Relaxed structures: P-62m TaN(11-20) on Im-3m Ta(110)

3 cells of TaN(11-20) on 10 of Ta(110), with [0001] along [1-1-5]; the film is strained by +0.9% and −3.0% in the plane and +0.8% along its normal. The learned potential PET-MAD placed the film on the substrate, for up to three pairs of terminations. DFT then relaxed up to 6 Å on each side of the interface, with the rest of the substrate held and the rest of the film rigid, and the same atoms of each slab alone.

The interface (45 N and 95 Ta atoms), relaxed in r2SCAN+rVV10:
140
Lattice="-6.6563 -5.3791 0 7.6072 -5.3791 0 0 0 35.84" pbc="T T F"
Ta 0.001 -8.071 6.67
Ta 2.853 -8.071 6.67
Ta -3.803 -5.382 6.67
Ta -0.95 -5.382 6.67
Ta 1.902 -5.382 6.67
Ta 4.755 -5.382 6.67
Ta -1.901 -2.692 6.67
Ta 0.951 -2.692 6.67
Ta 3.804 -2.692 6.67
Ta 0.001 -0.003 6.67
Ta 1.902 -9.414 8.875
Ta -1.901 -6.725 8.875
Ta 0.951 -6.725 8.875
Ta 3.804 -6.725 8.875
Ta -2.852 -4.035 8.875
Ta 0 -4.035 8.875
Ta 2.853 -4.035 8.875
Ta 5.706 -4.035 8.875
Ta -0.951 -1.346 8.875
Ta 1.902 -1.346 8.875
Ta 0 -8.069 11.239
Ta 2.853 -8.069 11.239
Ta -3.804 -5.379 11.239
Ta -0.951 -5.379 11.239
Ta 1.902 -5.379 11.239
Ta 4.755 -5.379 11.239
Ta -1.902 -2.69 11.239
Ta 0.951 -2.69 11.239
Ta 3.804 -2.69 11.239
Ta 0 0 11.239
Ta 1.88 -9.468 13.521
Ta -4.743 -6.728 13.532
Ta 0.952 -6.725 13.541
Ta 0.024 -3.983 13.521
Ta 2.864 -4.023 13.548
Ta 5.696 -4.049 13.548
Ta -0.96 -1.344 13.532
Ta -1.861 -6.71 13.562
Ta 3.766 -6.741 13.562
Ta -2.851 -4.036 13.565
Ta 4.734 -5.28 15.828
Ta 3.83 -2.796 15.828
Ta 2.776 -8.369 15.871
Ta -3.633 -5.557 15.948
Ta -0.87 -5.085 15.873
Ta -2.069 -2.52 15.948
Ta -0.02 -7.905 15.99
Ta 1.926 -5.549 15.991
Ta 1.058 -2.608 15.951
Ta -0.101 -0.089 15.952
N 5.938 -6.202 17.424
N 2.628 -1.88 17.424
N 1.527 -9.667 17.527
N 0.386 -3.797 17.525
N 3.762 -7.948 17.605
N -1.851 -5.514 17.606
N 4.283 -4.041 17.842
N -0.161 -7.662 18.043
N 2.072 -5.801 18.044
Ta -5.068 -5.835 18.522
Ta -0.628 -2.249 18.52
Ta -0.339 -9.73 18.559
Ta 1.876 -7.901 18.614
Ta -2.179 -7.35 18.568
Ta 4.091 -6.112 18.567
Ta 0.035 -5.562 18.614
Ta -2.848 -4.041 18.556
Ta 2.25 -3.733 18.559
N 0.9 -9.043 20.17
N 3.132 -7.237 20.184
N -1.221 -6.226 20.185
N 5.34 -5.446 20.151
N 1.012 -4.42 20.17
N 3.228 -2.638 20.151
N -5.07 -5.836 20.588
N -2.848 -4.042 20.611
N -0.626 -2.247 20.587
Ta 2.756 -9.132 21.183
Ta -0.155 -7.632 21.191
Ta 4.978 -7.333 21.177
Ta -3.066 -6.129 21.177
Ta 2.066 -5.831 21.191
Ta 7.19 -5.541 21.168
Ta -0.844 -4.33 21.183
Ta 4.284 -4.042 21.18
Ta 1.377 -2.542 21.168
N 1.496 -9.83 22.761
N 3.714 -8.037 22.761
N -4.022 -7.218 22.76
N 5.933 -6.244 22.761
N -1.803 -5.425 22.76
N 0.415 -3.632 22.76
N -0.154 -7.629 23.23
N 2.064 -5.836 23.23
N 4.283 -4.043 23.23
Ta -0.361 -9.723 23.791
Ta 1.858 -7.931 23.791
Ta -2.165 -7.325 23.792
Ta 4.077 -6.137 23.791
Ta -5.066 -5.833 23.808
Ta 0.054 -5.532 23.792
Ta -2.847 -4.04 23.808
Ta 2.272 -3.739 23.792
Ta -0.628 -2.247 23.808
N 0.861 -8.989 25.417
N 3.079 -7.196 25.417
N -1.17 -6.264 25.416
N 5.298 -5.403 25.417
N 1.049 -4.471 25.416
N 3.268 -2.678 25.416
N -5.069 -5.833 25.809
N -2.85 -4.04 25.809
N -0.631 -2.247 25.809
Ta 2.752 -9.124 26.371
Ta 4.97 -7.331 26.371
Ta -3.061 -6.128 26.367
Ta 7.189 -5.538 26.371
Ta -0.842 -4.335 26.367
Ta 1.377 -2.542 26.367
Ta -0.155 -7.624 26.54
Ta 2.064 -5.831 26.54
Ta 4.283 -4.038 26.54
N 1.594 -9.932 27.978
N 3.813 -8.139 27.978
N -4.122 -7.114 27.971
N 6.032 -6.346 27.978
N -1.903 -5.321 27.971
N 0.315 -3.528 27.971
Ta -0.332 -9.744 28.878
Ta 1.886 -7.951 28.878
N -0.152 -7.629 28.874
Ta -2.196 -7.301 28.877
Ta 4.105 -6.158 28.878
N 2.067 -5.835 28.874
Ta 0.022 -5.508 28.877
N 4.286 -4.042 28.874
Ta 2.241 -3.715 28.877
Ta -5.063 -5.835 29.189
Ta -2.845 -4.042 29.189
Ta -0.626 -2.249 29.189

The strained slab of P-62m TaN(11-20) alone (45 N and 45 Ta atoms), relaxed in r2SCAN+rVV10:
90
Lattice="-6.6563 -5.3791 0 7.6072 -5.3791 0 0 0 25.6" pbc="T T F"
N 1.526 -9.813 7.04
N 3.744 -8.021 7.04
N 5.963 -6.227 7.04
N -1.835 -5.444 7.039
N 0.384 -3.651 7.039
N 2.602 -1.857 7.039
N -0.155 -7.629 7.438
N 2.064 -5.836 7.438
N 4.282 -4.043 7.437
Ta -0.342 -9.758 7.889
Ta 1.876 -7.965 7.889
Ta -2.188 -7.293 7.889
Ta 4.095 -6.171 7.889
Ta -5.068 -5.836 7.941
Ta 0.031 -5.5 7.889
Ta -2.849 -4.043 7.941
Ta 2.25 -3.707 7.889
Ta -0.63 -2.25 7.941
N 0.888 -9.043 9.557
N 3.107 -7.249 9.557
N -1.199 -6.215 9.556
N 5.325 -5.456 9.557
N 1.019 -4.422 9.556
N 3.238 -2.629 9.556
N -5.069 -5.835 10.008
N -2.85 -4.042 10.008
N -0.631 -2.249 10.008
Ta 2.743 -9.125 10.567
Ta -0.156 -7.629 10.563
Ta 4.962 -7.332 10.567
Ta -3.055 -6.132 10.567
Ta 2.063 -5.835 10.564
Ta 7.181 -5.539 10.567
Ta -0.836 -4.339 10.567
Ta 4.281 -4.043 10.564
Ta 1.383 -2.546 10.567
N 1.494 -9.831 12.152
N 3.712 -8.038 12.152
N -4.024 -7.219 12.152
N 5.931 -6.245 12.152
N -1.806 -5.426 12.152
N 0.413 -3.633 12.152
N -0.156 -7.63 12.622
N 2.062 -5.837 12.622
N 4.281 -4.044 12.622
Ta -0.363 -9.725 13.182
Ta 1.856 -7.932 13.182
Ta -2.167 -7.326 13.184
Ta 4.075 -6.138 13.182
Ta -5.068 -5.834 13.2
Ta 0.052 -5.533 13.184
Ta -2.849 -4.041 13.2
Ta 2.27 -3.74 13.184
Ta -0.63 -2.248 13.2
N 0.859 -8.99 14.809
N 3.077 -7.197 14.809
N -1.172 -6.265 14.807
N 5.296 -5.404 14.809
N 1.047 -4.472 14.807
N 3.266 -2.679 14.807
N -5.071 -5.834 15.2
N -2.852 -4.041 15.2
N -0.633 -2.248 15.2
Ta 2.75 -9.125 15.763
Ta 4.968 -7.332 15.763
Ta -3.063 -6.129 15.759
Ta 7.187 -5.539 15.763
Ta -0.844 -4.336 15.759
Ta 1.375 -2.542 15.759
Ta -0.157 -7.625 15.932
Ta 2.062 -5.832 15.932
Ta 4.281 -4.039 15.932
N 1.592 -9.933 17.37
N 3.811 -8.14 17.37
N -4.124 -7.115 17.363
N 6.03 -6.347 17.37
N -1.905 -5.322 17.363
N 0.313 -3.529 17.363
Ta -0.334 -9.745 18.27
Ta 1.884 -7.952 18.27
N -0.154 -7.63 18.265
Ta -2.198 -7.302 18.269
Ta 4.103 -6.159 18.27
N 2.065 -5.836 18.265
Ta 0.02 -5.509 18.269
N 4.284 -4.043 18.265
Ta 2.239 -3.716 18.269
Ta -5.065 -5.836 18.581
Ta -2.847 -4.043 18.581
Ta -0.628 -2.25 18.581
